Relaxed structures: amorphous Ge50Te34S16

A learned potential made each cell by melting and quenching, and DFT then relaxed it at 0 K.

A cell of the glass, with its volume free (50 Ge, 16 S and 34 Te atoms), relaxed in r2SCAN+rVV10:
100
Lattice="14.0438 0 0 0 14.0438 0 0 0 14.0438" pbc="T T T"
Ge 13.854 13.853 0.08
Te 5.083 1.642 0.494
Ge 6.383 3.994 1.038
Te 2.636 5.287 1.242
Ge 2.392 11.255 1.228
Te 6.842 8.295 1.312
S 12.49 6.744 1.457
Te 10.129 0.961 1.638
Ge 2.301 2.597 1.745
Te 9.083 4.498 1.8
S 2.259 13.467 1.927
Ge 0.452 8.07 2.047
Ge 12.655 0.762 2.071
Ge 10.779 8.659 2.184
S 13.255 10.264 2.329
Te 13.397 3.248 2.397
Te 6.245 12.446 2.358
Ge 8.817 7.081 2.539
Ge 5.082 5.656 2.61
Te 3.046 9.742 3.307
Ge 6.673 9.936 3.51
Ge 8.663 13.492 3.642
Te 9.368 10.445 3.844
S 7.589 1.704 3.924
S 4.604 3.751 4.127
Ge 2.78 13.424 4.13
Ge 9.358 3.274 4.328
Ge 2.384 4.795 4.329
Ge 13.486 11.284 4.278
Ge 12.786 13.661 4.256
Te 14.008 6.834 4.467
Ge 11.623 8.085 4.553
Ge 5.182 13.475 4.55
Ge 8.421 6.999 5.019
Ge 1.784 11.363 4.972
S 2.17 1.342 5.059
S 7.728 4.811 5.193
Te 3.828 7.033 5.26
Ge 5.994 1.607 5.667
Te 10.645 13.779 5.714
Ge 0.113 0.884 5.843
S 10.482 6.752 5.961
Ge 7.736 12.238 5.968
S 5.377 11.785 6.107
Ge 4.838 4.769 6.27
Ge 1.011 8.63 6.28
Te 12.45 9.963 6.29
Te 12.984 3.055 6.622
Ge 6.799 8.229 6.671
Ge 10.472 2.119 7.044
Te 2.516 4.034 7.31
Ge 7.121 4.069 7.384
Te 8.575 10.167 7.531
Te 1.927 11.525 7.616
Te 7.435 0.362 7.695
Ge 0.452 13.685 7.908
Ge 3.863 1.757 8.016
Te 0.157 7.173 8.328
Ge 5.227 12.964 8.418
Te 7.544 6.486 8.653
Te 4.574 9.22 8.668
S 12.602 13.053 8.849
Ge 11.193 0.836 9.24
Ge 6.658 10.85 9.275
Ge 4.744 6.606 9.422
Te 11.808 5.471 9.495
Te 1.817 1.055 9.648
Ge 0.283 3.407 9.592
Ge 10.18 7.658 10.05
Te 5.078 3.169 10.061
Ge 2.117 6.831 10.074
Te 9.289 13.148 10.137
Te 12.145 9.746 10.414
S 8.886 3.102 10.556
Ge 12.621 1.864 11.08
S 1.629 4.807 11.127
Te 1.784 11.863 11.305
S 5.537 13.48 11.267
Ge 10.396 4.499 11.363
Te 7.672 9.785 11.485
Ge 10.014 11.004 11.499
Ge 3.549 9.629 11.637
Ge 6.022 1.533 11.956
Te 4.952 6.965 12.057
Ge 3.748 4.459 12.348
S 12.396 13.921 12.31
Te 9.733 6.733 12.646
Te 1.48 8.123 12.553
Ge 8.23 2.403 12.702
Ge 3.741 13.327 12.745
S 11.546 3.102 12.818
S 6.926 4.405 12.94
Ge 13.101 9.361 12.884
Ge 10.041 13.962 13.086
Ge 12.509 6.806 13.221
Te 1.269 1.911 13.312
Ge 0.5 11.436 13.583
Ge 13.621 4.122 13.82
Te 4.623 10.916 13.872
Te 10.381 11.425 14.031

A cell of the glass, with its volume free (50 Ge, 16 S and 34 Te atoms), relaxed in r2SCAN+rVV10:
100
Lattice="14.1754 0 0 0 14.1754 0 0 0 14.1754" pbc="T T T"
Ge 8.922 4.036 0.032
Ge 12.459 13.962 0.164
Te 6.626 2.525 0.448
Te 8.166 12.944 0.671
Ge 1.912 11.611 0.94
Te 6.696 8.492 0.995
Ge 13.085 9.731 1.191
Te 3.971 13.151 1.4
Ge 1.63 4.926 1.459
Te 10.441 9.539 1.565
Ge 4.414 7.408 1.723
Ge 10.507 13.579 1.795
Ge 13.197 1.934 1.917
Te 13.944 6.732 1.866
Te 13.665 12.2 2.002
Ge 3.099 1.731 2.12
Te 2.774 9.515 2.425
Te 9.891 1.89 2.62
S 0.97 0.921 2.832
Ge 7.272 1.235 2.952
Te 9.143 5.784 3.077
S 2.64 4.211 3.346
Ge 10.326 11.537 3.313
Ge 7.479 7.798 3.439
Ge 0.309 8.871 3.549
Te 12.883 3.922 3.838
S 8.242 11.545 4.113
Ge 4.241 12.955 4.207
S 3.774 1.148 4.382
Te 5.206 6.669 4.363
Te 6.938 3.213 4.92
S 11.79 10.807 4.894
Ge 11.197 2.168 4.989
Ge 1.532 1.327 5.118
Ge 1.105 3.816 5.102
Ge 8.002 9.543 5.247
Te 1.7 12.065 5.177
Te 12.141 14.04 5.486
Te 11.948 7.035 5.633
Ge 9.78 5.459 5.652
Ge 10.454 9.215 5.835
S 8.565 0.509 5.943
Te 1.676 7.76 5.886
Ge 5.289 9.868 5.989
Ge 9.275 2.969 6.342
Ge 6.29 0.929 6.407
Ge 2.775 10.076 6.581
Ge 6.365 6.447 6.701
S 3.844 3.67 6.81
S 8.53 6.91 6.942
Ge 9.922 13.124 7.04
Ge 0.83 13.905 7.087
Ge 0.464 4.906 7.377
S 5.351 8.219 7.762
S 13.249 3.176 7.928
Ge 14.014 7.347 7.915
Te 6.059 11.739 7.917
Ge 5.555 4.493 8.029
Te 3.277 0.032 8.328
Te 10.342 9.969 8.39
Ge 2.466 4.072 8.612
Ge 12.955 9.52 8.847
Te 6.585 2.2 8.918
Ge 9.22 2.896 8.919
Ge 2.039 10.492 8.917
Ge 7.019 9.395 9.192
S 11.13 6.173 9.33
Te 14.044 11.973 9.267
Te 10.147 0.42 9.43
Ge 9.39 7.604 9.759
Ge 2.351 1.9 9.9
Te 1.717 8.16 9.943
Ge 4.232 11.348 9.869
Te 4.19 5.444 10.006
Ge 12.936 3.549 10.211
Ge 7.588 13.948 10.529
Ge 10.465 4.495 10.834
S 0.422 5.061 10.803
Te 0.006 1.114 10.924
S 8.041 11.742 11.113
Ge 12.715 8.597 11.171
Te 5.179 9.215 11.291
S 4.695 12.915 11.39
S 10.418 8.678 11.747
Te 7.986 5.537 12.026
Te 3.661 2.192 12.111
Ge 13.587 6.516 12.228
Te 11.487 12.222 12.433
Te 1.407 11.488 12.545
Ge 6.131 11.447 12.583
Te 10.314 2.002 12.948
Ge 13.259 10.302 12.922
Ge 7.999 0.774 13.027
S 11.698 5.453 12.983
Ge 1.548 0.912 13.245
Ge 9.241 10.854 13.25
Ge 9.906 7.002 13.441
Te 3.242 6.007 13.824
Ge 1.042 7.746 13.785
Te 0.254 3.289 14.118

A cell of the glass, with its volume free (50 Ge, 16 S and 34 Te atoms), relaxed in r2SCAN+rVV10:
100
Lattice="14.2443 0 0 0 14.2443 0 0 0 14.2443" pbc="T T T"
Te 5.539 1.095 0.482
Ge 9.822 6.101 0.46
Te 10.448 11.139 0.47
Ge 8.381 3.968 0.595
Ge 3.141 6.237 0.69
Ge 8.054 10.167 0.826
Te 12.815 13.816 1.05
Te 10.182 2.119 1.226
S 13.495 6.16 1.386
Ge 3.244 10.759 1.431
Te 7.716 7.59 1.467
Ge 4.956 3.328 1.695
Te 0.938 9.388 1.803
Te 2.346 13.338 1.893
Te 0.93 2.708 2.025
S 6.942 4.259 2.347
Te 6.999 11.583 2.748
Ge 14.018 12.143 2.811
Ge 0.248 5.082 3.1
S 11.594 8.634 3.098
Ge 11.35 10.994 3.237
Te 2.836 6.121 3.306
Ge 10.493 3.088 3.539
S 10.576 5.331 3.486
Ge 3.294 3.436 3.626
Ge 8.363 8.091 4.002
Te 3.783 10.421 4.059
Ge 8.94 10.521 4.122
Te 12.75 2.184 4.561
Te 6.378 1.463 4.836
Te 10.113 13.986 4.91
Te 5.984 7.563 4.984
Te 2.664 0.498 5.115
Ge 8.912 2.106 5.144
Ge 9.346 6.177 5.224
Ge 12.297 8.586 5.196
Ge 0.519 13.168 5.161
S 0.055 7.64 5.315
Ge 13.256 4.758 5.409
Ge 5.027 3.759 5.615
Ge 1.855 11.037 5.691
S 12.194 10.69 5.925
S 1.19 4.249 6.095
Ge 7.012 5.41 6.284
S 8.534 10.702 6.408
S 10.867 7.593 6.653
Ge 1.245 8.908 6.807
Ge 8.529 13.024 6.842
Ge 11.649 1.131 7.003
Ge 6.172 14.002 7.06
S 13.664 13.671 7.151
Te 9.667 3.359 7.285
Te 3.214 7.13 7.331
Ge 3.529 0.079 7.596
Ge 10.636 9.956 7.587
Te 3.436 11.435 7.771
Ge 1.386 2.932 7.897
Ge 5.313 8.824 7.921
Te 4.061 3.068 7.977
Ge 1.101 0.25 8.572
S 6.707 1.283 8.63
Te 7.261 6.819 8.628
Te 14.106 9.385 8.983
Te 9.956 13.431 8.985
Ge 1.188 11.783 9.347
Ge 8.772 1.736 9.569
Te 12.22 2.374 9.675
Ge 11.228 6.075 10.017
Ge 2.123 7.129 10.027
Te 5.968 12.523 10.161
Te 1.421 4.429 10.291
S 4.693 9.14 10.338
Ge 13.952 0.696 10.614
Ge 6.878 9.964 10.758
Te 6.262 3.552 11.033
Te 3.392 0.988 11.103
Ge 13.04 4.524 11.055
Te 12.779 12.602 11.098
S 9.855 4.653 11.224
Ge 6.693 6.145 11.167
Ge 4.376 7.114 11.411
Te 10.473 8.476 11.429
S 2.27 11.233 11.4
Ge 8.385 12.535 11.48
Te 0.18 7.531 12.22
Ge 3.997 12.86 12.196
Ge 8.945 6.411 12.34
Te 8.996 0.678 12.513
Ge 1.231 1.324 12.487
Ge 0.42 11.696 12.697
S 12.692 3.49 13.093
Ge 7.196 2.454 13.233
Te 6.454 11.051 13.246
Ge 0.623 3.45 13.678
Te 4.247 8.291 13.818
Ge 13.823 9.598 13.814
S 4.181 4.433 14.106
Ge 0.867 5.902 14.097
Ge 11.433 8.681 14.059
Ge 0.852 13.685 14.066

A cell of the glass, with its volume free (50 Ge, 16 S and 34 Te atoms), relaxed in r2SCAN+rVV10:
100
Lattice="14.0412 0 0 0 14.0412 0 0 0 14.0412" pbc="T T T"
Ge 11.379 10.806 0.028
Ge 9.345 0.377 0.058
Ge 7.965 7.929 0.214
Ge 1.4 0.213 0.398
Te 3.056 2.529 0.406
Ge 13.397 9.577 0.827
Ge 7.127 3.894 1.045
S 0.532 11.506 1.097
Te 0.037 5.864 1.193
S 3.34 9.33 1.209
Te 10.267 6.614 1.294
Ge 9.567 4.033 1.65
Ge 5.39 10.481 1.666
Te 9.382 10.83 1.688
Te 3.839 5.741 2.033
Te 3.469 13.329 1.978
Te 13.57 1.481 2.431
Ge 1.836 3.922 2.48
Ge 8.295 13.285 2.523
Te 6.581 8.079 2.61
Ge 2.222 11.009 2.624
Ge 12.289 13.08 2.776
Ge 5.568 3.787 3.086
Ge 0.704 7.224 3.422
Te 12.767 9.089 3.45
S 6.961 1.478 3.703
Ge 3.365 7.788 3.699
Ge 10.456 7.685 3.774
Te 10.59 3.19 3.988
Ge 8.362 9.302 4.266
Te 10.223 14.002 4.291
S 7.134 4.965 4.392
Te 6.702 11.754 4.383
Ge 0.855 0.913 4.617
Te 3.189 2.372 4.643
Ge 5.167 0.317 4.735
Te 0.086 12.344 4.824
Ge 11.405 5.604 4.963
Ge 8.053 3.007 5.119
Te 13.994 5.462 5.246
Te 10.293 11.005 6.033
Te 3.926 6.502 6.096
S 13.504 1.604 6.297
Te 3.635 11.444 6.292
Ge 5.174 4.035 6.502
Te 8.009 7.697 6.534
Ge 5.426 8.977 6.5
Ge 8.026 12.676 6.614
S 10.704 4.904 7.019
Ge 1.208 8.164 7.004
S 13.094 9.139 6.987
Ge 13.115 13.541 6.985
Te 5.772 0.885 7.311
Ge 8.077 2.346 7.664
Ge 10.776 13.131 7.745
Ge 9.598 9.338 7.947
S 6.769 11.078 7.941
S 1.38 3.637 8.018
Ge 2.047 10.37 8.148
S 2.457 0.074 8.359
Te 7.006 4.639 8.443
Ge 3.559 4.145 8.507
Ge 11.791 8.329 8.575
Ge 4.733 12.514 8.643
Ge 0.778 12.572 8.579
Ge 11.858 5.866 8.675
Ge 4.874 8.467 8.927
Ge 0.15 5.043 9.202
S 1.243 7.107 9.235
S 11.695 11.64 9.374
Ge 3.477 6.462 9.541
Ge 8.148 10.415 9.677
Te 11.806 1.324 9.849
Ge 9.524 2.743 9.896
S 3.656 10.185 9.854
Ge 1.88 1.056 10.376
Te 7.01 8.112 10.381
S 7.174 13.894 10.553
Te 4.104 2.631 10.695
Te 10.287 5.34 10.716
Ge 10.671 13.059 10.839
Ge 12.438 9.008 10.876
Ge 0.287 12.348 11.071
S 0.317 10.09 11.323
Te 13.992 3.693 11.535
Ge 8.298 12.176 11.631
Ge 8.564 1.244 11.738
S 13.337 7.151 11.913
Te 2.659 12.949 12.089
Te 3.506 6.511 12.219
Te 10.233 9.345 12.213
Ge 2.55 4.061 12.349
Ge 12.055 5.333 12.886
Ge 3.306 9.996 12.921
Te 12.355 13.12 12.936
Te 7.179 5.563 13.116
Te 5.948 10.323 13.067
Ge 0.92 7.877 13.571
Te 6.839 1.618 13.779
Te 10.966 2.607 14.016

A cell of the glass, with its volume free (50 Ge, 16 S and 34 Te atoms), relaxed in r2SCAN+rVV10:
100
Lattice="14.1489 0 0 0 14.1489 0 0 0 14.1489" pbc="T T T"
Ge 0.811 4.302 0.046
S 8.028 7.646 0.041
Te 12.609 0.253 0.121
Te 4.471 7.678 0.132
Ge 6.073 10.059 0.052
Te 2.659 0.926 0.166
Ge 5.506 3.96 0.494
S 4.682 11.916 0.467
S 9.07 0.02 1.279
Te 6.022 1.423 1.262
S 3.404 4.266 1.437
Ge 12.053 2.603 1.637
Ge 0.561 0.592 1.72
Te 0.659 6.553 1.794
Ge 8.472 2.23 2.07
S 0.225 2.849 2.116
Te 10.956 6.23 2.109
Ge 8.423 7.422 2.317
Te 12.703 10.293 2.34
Ge 10.977 13.228 2.311
Ge 4.127 6.204 2.423
Te 6.639 5.172 2.663
Ge 9.964 9.874 2.74
Te 6.716 10.2 2.674
Te 2.646 9.611 3.062
Ge 4.442 1.808 3.489
Te 3.874 13.259 3.498
Ge 12.616 7.675 3.637
Ge 7.452 12.641 3.767
S 9.732 11.93 3.932
Te 11.656 1.169 4.003
Ge 13.876 13.847 4.018
Ge 2.999 7.143 4.589
Ge 13.259 11.456 4.63
Ge 4.75 10.387 4.716
Te 10.376 8.548 5.237
Ge 1.091 10.064 5.156
Ge 7.898 6.087 5.375
Te 6.446 1.53 5.452
S 5.103 7.991 5.47
Te 9.97 4.407 5.638
Te 3.607 4.447 5.76
Te 13.623 5.783 5.806
Ge 3.063 13.598 5.909
Te 0.906 0.874 6.003
Ge 6.241 4.198 5.967
Te 7.168 11.426 6.283
Ge 11.556 10.624 6.393
Ge 0.514 8.064 6.651
Te 2.722 11.169 6.934
Ge 11.303 6.312 7.039
Te 9.794 0.352 7.189
Ge 4.602 0.837 7.322
Ge 9.559 11.886 7.383
S 7.765 7.161 7.605
Ge 5.436 7.648 7.773
Ge 12.363 0.867 8.029
Ge 3.532 3.152 8.217
Te 13.011 9.438 8.25
S 6.461 3.945 8.267
S 1.287 3.226 8.428
Ge 9.315 2.989 8.542
Te 2.127 7.421 8.607
Ge 4.677 5.404 8.941
Te 5.643 13.123 8.936
Te 11.911 3.53 9.107
Ge 8.185 5.411 9.141
Ge 5.703 9.931 9.086
S 9.349 11.475 9.609
S 1.853 13.473 9.662
Ge 2.177 9.904 9.821
Te 12.156 13.343 10.183
Ge 7.957 9.816 10.336
S 8.345 2.209 10.568
Ge 1.386 3.132 10.687
Te 9.767 7.889 10.712
Ge 3.8 13.805 10.763
Ge 13.523 6.384 10.869
S 4.292 9.757 10.853
Ge 11.521 10.033 10.893
Te 3.941 2.301 11.109
Te 6.385 5.99 11.114
Ge 0.309 13.848 11.265
Ge 12.063 2.727 11.602
Te 1.975 5.834 11.726
S 13.18 8.456 12.121
Ge 1.167 9.276 12.115
Ge 9.797 1.93 12.283
Ge 6.712 3.46 12.29
S 7.611 13.15 12.323
Ge 0.095 1.903 12.616
Ge 7.897 10.943 12.622
Te 12.389 4.977 12.996
Te 0.805 11.812 13.136
Ge 3.335 12.786 13.104
Ge 9.702 13.686 13.133
Te 10.41 10.62 13.502
Ge 10.257 7.739 13.568
Ge 1.91 7.59 13.885
Te 8.945 3.827 13.971

A cell of the glass, with its volume free (50 Ge, 16 S and 34 Te atoms), relaxed in r2SCAN+rVV10:
100
Lattice="14.215 0 0 0 14.215 0 0 0 14.215" pbc="T T T"
Ge 11.308 11.936 0.212
Ge 14.017 5.104 0.348
Te 10.145 9.587 0.328
Te 2.227 8.532 0.405
Te 4.048 2.151 0.639
Te 12.016 3.343 0.903
Ge 6.927 4.766 0.893
Ge 5.682 8.736 1.026
Ge 7.757 10.441 1.24
Te 2.726 12.61 1.254
Ge 5.202 13.98 1.255
Te 8.912 6.487 1.453
Te 9.001 0.418 1.794
Ge 3.718 10.168 1.901
Te 0.851 1.78 2.061
S 3.88 5.621 2.147
Te 13.558 9.869 2.205
S 0.681 5.572 2.324
Ge 12.1 12.006 2.553
Ge 8.546 12.246 2.814
Ge 4.135 3.456 2.931
Ge 12.979 6.692 3.23
Ge 5.39 7.186 3.165
Te 6.737 3.414 3.259
Ge 1.678 13.877 3.32
Ge 12.113 4.293 3.514
S 5.392 0.099 3.64
S 10.371 11.424 3.862
Ge 8.948 5.781 4.038
S 9.963 3.749 4.121
Ge 13.629 13.175 4.099
Ge 13.69 2.449 4.171
Ge 2.97 10.11 4.282
Ge 0.571 9.593 4.495
Ge 6.968 12.863 4.63
S 3.923 8.065 4.804
Ge 6.577 5.623 4.895
S 12.556 0.689 5.039
Ge 2.59 5.962 5.016
Ge 3.486 14.192 5.008
Ge 3.185 2.52 5.188
Te 10.466 7.534 5.161
S 5.835 11.152 5.432
Te 0.101 7.22 5.618
S 1.046 3.114 5.745
Te 13.736 11.433 6.032
Te 8.044 0.491 6.112
Ge 3.723 11.855 6.195
Te 9.57 10.912 6.835
Te 11.746 3.756 7.032
S 3.585 5.771 7.142
Ge 4.22 3.644 7.247
Te 6.698 7.865 7.164
Ge 10.378 6.019 7.311
Te 6.923 3.519 7.632
Te 0.729 0.151 7.803
Ge 8.94 13.124 8.04
Ge 7.978 5.869 8.184
S 10.998 14.109 8.384
Ge 8.388 9.378 8.508
Te 4.998 13.527 8.474
S 11.481 7.436 8.63
Te 3.416 9.272 8.564
S 0.585 5.653 8.851
Ge 13.398 3.92 9.081
Te 13.94 10.082 9.366
Ge 0.938 2.155 9.537
Ge 1.048 12.434 9.537
Ge 3.309 3.127 9.55
Ge 3.444 11.726 9.582
S 6.93 10.696 9.797
Ge 7.28 13.023 10.006
Ge 9.956 8.307 10.209
S 3.693 5.23 10.337
Ge 1.734 8.63 10.476
Ge 11.41 13.442 10.471
Te 8.357 6.229 10.74
Ge 0.437 6.507 10.924
S 10.502 11.435 10.885
Ge 7.199 3.421 10.98
Te 11.824 4.181 11.142
Ge 13.784 13.399 11.232
Te 4.693 1.892 11.443
Ge 12.19 6.848 11.356
Ge 12.138 9.881 11.539
Te 5.451 7.964 11.655
Ge 7.723 9.671 11.821
Te 10.198 0.966 12.02
Te 0.599 1.385 12.025
Ge 5.174 4.572 11.969
Te 3.711 11.808 12.195
Ge 3.251 9.244 12.357
Te 1.659 4.907 12.728
Te 13.692 11.68 13.21
Te 7.187 12.005 13.327
Te 8.102 3.024 13.565
Ge 9.478 13.431 13.747
Ge 10.405 5.118 13.772
Te 12.5 7.134 14.039
Ge 4.965 6.09 14.119
